Relaxed structures: Bi3Se3O2

Hydrostatic pressure was applied to Bi3Se3O2. The atoms and the lattice relaxed at each pressure.

Bi3Se3O2 (I4/mmm), relaxed in rev-vdW-DF2 (VASP):
{"group": "I4/mmm", "cell": {"a": 4.041, "c": 45.029}, "sites": [["Bi", "4e", 0, 0, 0.0578], ["Bi", "4e", 0, 0, 0.2051], ["Bi", "4e", 0, 0, 0.3866], ["O", "8g", 0, 0.5, 0.0856], ["Se", "4e", 0, 0, 0.1459], ["Se", "4e", 0, 0, 0.2815], ["Se", "4e", 0, 0, 0.4736]]}

Bi3Se3O2 (I4/mmm), at 2 GPa, relaxed in r2SCAN+D3(BJ) (VASP):
{"group": "I4/mmm", "cell": {"a": 3.993, "c": 44.032}, "sites": [["Bi", "4e", 0, 0, 0.0577], ["Bi", "4e", 0, 0, 0.2059], ["Bi", "4e", 0, 0, 0.3859], ["O", "8g", 0, 0.5, 0.0859], ["Se", "4e", 0, 0, 0.1464], ["Se", "4e", 0, 0, 0.2824], ["Se", "4e", 0, 0, 0.4736]]}

Bi3Se3O2 (I4/mmm), at 2 GPa, relaxed in rev-vdW-DF2 (VASP):
{"group": "I4/mmm", "cell": {"a": 4.016, "c": 44.267}, "sites": [["Bi", "4e", 0, 0, 0.0575], ["Bi", "4e", 0, 0, 0.206], ["Bi", "4e", 0, 0, 0.3858], ["O", "8g", 0, 0.5, 0.0859], ["Se", "4e", 0, 0, 0.1461], ["Se", "4e", 0, 0, 0.2816], ["Se", "4e", 0, 0, 0.4733]]}

Bi3Se3O2 (I4/mmm), at 4 GPa, relaxed in r2SCAN+D3(BJ) (VASP):
{"group": "I4/mmm", "cell": {"a": 3.972, "c": 43.393}, "sites": [["Bi", "4e", 0, 0, 0.0575], ["Bi", "4e", 0, 0, 0.2066], ["Bi", "4e", 0, 0, 0.3852], ["O", "8g", 0, 0.5, 0.0862], ["Se", "4e", 0, 0, 0.1466], ["Se", "4e", 0, 0, 0.2827], ["Se", "4e", 0, 0, 0.4733]]}

Bi3Se3O2 (I4/mmm), at 4 GPa, relaxed in rev-vdW-DF2 (VASP):
{"group": "I4/mmm", "cell": {"a": 3.994, "c": 43.573}, "sites": [["Bi", "4e", 0, 0, 0.0574], ["Bi", "4e", 0, 0, 0.2067], ["Bi", "4e", 0, 0, 0.3851], ["O", "8g", 0, 0.5, 0.0862], ["Se", "4e", 0, 0, 0.1463], ["Se", "4e", 0, 0, 0.282], ["Se", "4e", 0, 0, 0.473]]}

Bi3Se3O2 (I4/mmm), at 6 GPa, relaxed in r2SCAN+D3(BJ) (VASP):
{"group": "I4/mmm", "cell": {"a": 3.955, "c": 42.776}, "sites": [["Bi", "4e", 0, 0, 0.0574], ["Bi", "4e", 0, 0, 0.2074], ["Bi", "4e", 0, 0, 0.3845], ["O", "8g", 0, 0.5, 0.0865], ["Se", "4e", 0, 0, 0.1468], ["Se", "4e", 0, 0, 0.2834], ["Se", "4e", 0, 0, 0.4731]]}

Bi3Se3O2 (I4/mmm), at 6 GPa, relaxed in rev-vdW-DF2 (VASP):
{"group": "I4/mmm", "cell": {"a": 3.977, "c": 42.852}, "sites": [["Bi", "4e", 0, 0, 0.0572], ["Bi", "4e", 0, 0, 0.2076], ["Bi", "4e", 0, 0, 0.3842], ["O", "8g", 0, 0.5, 0.0866], ["Se", "4e", 0, 0, 0.1466], ["Se", "4e", 0, 0, 0.283], ["Se", "4e", 0, 0, 0.4727]]}
